Relaxed structures: Ca3H2I4

Hydrostatic pressure was applied to Ca3H2I4. The atoms and the lattice relaxed at each pressure.

Ca3H2I4 (I4/mmm), relaxed in rVV10 (Quantum ESPRESSO):
{"group": "I4/mmm", "cell": {"a": 8.977, "c": 8.475}, "sites": [["Ca", "2b", 0, 0, 0.5], ["Ca", "4c", 0, 0.5, 0], ["H", "4d", 0, 0.5, 0.25], ["I", "8h", 0.2414, 0.2414, 0.5]]}

Ca3H2I4 (I4/mmm), relaxed in r2SCAN+rVV10 (VASP):
{"group": "I4/mmm", "cell": {"a": 8.971, "c": 8.531}, "sites": [["Ca", "2b", 0, 0, 0.5], ["Ca", "4c", 0, 0.5, 0], ["H", "4d", 0, 0.5, 0.25], ["I", "8h", 0.2404, 0.2404, 0.5]]}

Ca3H2I4 (I4/mmm), relaxed in PBE (SIESTA):
{"group": "I4/mmm", "cell": {"a": 9.147, "c": 8.581}, "sites": [["Ca", "2b", 0, 0, 0.5], ["Ca", "4c", 0, 0.5, 0], ["H", "4d", 0, 0.5, 0.25], ["I", "8h", 0.2364, 0.2364, 0.5]]}

Ca3H2I4 (I4/mmm), at 1.5 GPa, relaxed in r2SCAN (VASP):
{"group": "I4/mmm", "cell": {"a": 8.793, "c": 8.366}, "sites": [["Ca", "2b", 0, 0, 0.5], ["Ca", "4c", 0, 0.5, 0], ["H", "4d", 0, 0.5, 0.25], ["I", "8h", 0.2445, 0.2445, 0.5]]}

Ca3H2I4 (I4/mmm), at 1.5 GPa, relaxed in PBEsol (GPAW):
{"group": "I4/mmm", "cell": {"a": 8.671, "c": 8.275}, "sites": [["Ca", "2b", 0, 0, 0.5], ["Ca", "4c", 0, 0.5, 0], ["H", "4d", 0, 0.5, 0.25], ["I", "8h", 0.2453, 0.2453, 0.5]]}

Ca3H2I4 (I4/mmm), at 1.5 GPa, relaxed in rVV10 (Quantum ESPRESSO):
{"group": "I4/mmm", "cell": {"a": 8.735, "c": 8.265}, "sites": [["Ca", "2b", 0, 0, 0.5], ["Ca", "4c", 0, 0.5, 0], ["H", "4d", 0, 0.5, 0.25], ["I", "8h", 0.2475, 0.2475, 0.5]]}

Ca3H2I4 (I4/mmm), at 1.5 GPa, relaxed in r2SCAN+rVV10 (VASP):
{"group": "I4/mmm", "cell": {"a": 8.731, "c": 8.311}, "sites": [["Ca", "2b", 0, 0, 0.5], ["Ca", "4c", 0, 0.5, 0], ["H", "4d", 0, 0.5, 0.25], ["I", "8h", 0.2464, 0.2464, 0.5]]}

Ca3H2I4 (I4/mmm), at 1.5 GPa, relaxed in PBE (SIESTA):
{"group": "I4/mmm", "cell": {"a": 8.861, "c": 8.347}, "sites": [["Ca", "2b", 0, 0, 0.5], ["Ca", "4c", 0, 0.5, 0], ["H", "4d", 0, 0.5, 0.25], ["I", "8h", 0.2432, 0.2432, 0.5]]}

Ca3H2I4 (I4/mmm), at 3 GPa, relaxed in r2SCAN (VASP):
{"group": "I4/mmm", "cell": {"a": 8.609, "c": 8.191}, "sites": [["Ca", "2b", 0, 0, 0.5], ["Ca", "4c", 0, 0.5, 0], ["H", "4d", 0, 0.5, 0.25], ["I", "8h", 0.2491, 0.2491, 0.5]]}

Ca3H2I4 (I4/mmm), at 3 GPa, relaxed in PBEsol (GPAW):
{"group": "I4/mmm", "cell": {"a": 8.49, "c": 8.101}, "sites": [["Ca", "2b", 0, 0, 0.5], ["Ca", "4c", 0, 0.5, 0], ["H", "4d", 0, 0.5, 0.25], ["I", "8h", 0.2498, 0.2498, 0]]}

Ca3H2I4 (I4/mmm), at 3 GPa, relaxed in rVV10 (Quantum ESPRESSO):
{"group": "I4/mmm", "cell": {"a": 8.563, "c": 8.103}, "sites": [["Ca", "2b", 0, 0, 0.5], ["Ca", "4c", 0, 0.5, 0], ["H", "4d", 0, 0.5, 0.25], ["I", "8h", 0.2481, 0.2481, 0]]}

Ca3H2I4 (I4/mmm), at 3 GPa, relaxed in r2SCAN+rVV10 (VASP):
{"group": "I4/mmm", "cell": {"a": 8.558, "c": 8.144}, "sites": [["Ca", "2b", 0, 0, 0.5], ["Ca", "4c", 0, 0.5, 0], ["H", "4d", 0, 0.5, 0.25], ["I", "8h", 0.2493, 0.2493, 0]]}

Ca3H2I4 (I4/mmm), at 3 GPa, relaxed in PBE (SIESTA):
{"group": "I4/mmm", "cell": {"a": 8.661, "c": 8.17}, "sites": [["Ca", "2b", 0, 0, 0.5], ["Ca", "4c", 0, 0.5, 0], ["H", "4d", 0, 0.5, 0.25], ["I", "8h", 0.2482, 0.2482, 0.5]]}

Ca3H2I4 (I4/mmm), at 6 GPa, relaxed in r2SCAN (VASP):
{"group": "I4/mmm", "cell": {"a": 8.352, "c": 7.929}, "sites": [["Ca", "2b", 0, 0, 0.5], ["Ca", "4c", 0, 0.5, 0], ["H", "4d", 0, 0.5, 0.25], ["I", "8h", 0.2444, 0.2444, 0]]}

Ca3H2I4 (I4/mmm), at 6 GPa, relaxed in PBEsol (GPAW):
{"group": "I4/mmm", "cell": {"a": 8.236, "c": 7.84}, "sites": [["Ca", "2b", 0, 0, 0.5], ["Ca", "4c", 0, 0.5, 0], ["H", "4d", 0, 0.5, 0.25], ["I", "8h", 0.2428, 0.2428, 0]]}

Ca3H2I4 (I4/mmm), at 6 GPa, relaxed in rVV10 (Quantum ESPRESSO):
{"group": "I4/mmm", "cell": {"a": 8.318, "c": 7.858}, "sites": [["Ca", "2b", 0, 0, 0.5], ["Ca", "4c", 0, 0.5, 0], ["H", "4d", 0, 0.5, 0.25], ["I", "8h", 0.2417, 0.2417, 0]]}

Ca3H2I4 (I4/mmm), at 6 GPa, relaxed in r2SCAN+rVV10 (VASP):
{"group": "I4/mmm", "cell": {"a": 8.314, "c": 7.89}, "sites": [["Ca", "2b", 0, 0, 0.5], ["Ca", "4c", 0, 0.5, 0], ["H", "4d", 0, 0.5, 0.25], ["I", "8h", 0.243, 0.243, 0]]}

Ca3H2I4 (I4/mmm), at 6 GPa, relaxed in PBE (SIESTA):
{"group": "I4/mmm", "cell": {"a": 8.384, "c": 7.905}, "sites": [["Ca", "2b", 0, 0, 0.5], ["Ca", "4c", 0, 0.5, 0], ["H", "4d", 0, 0.5, 0.25], ["I", "8h", 0.2446, 0.2446, 0]]}
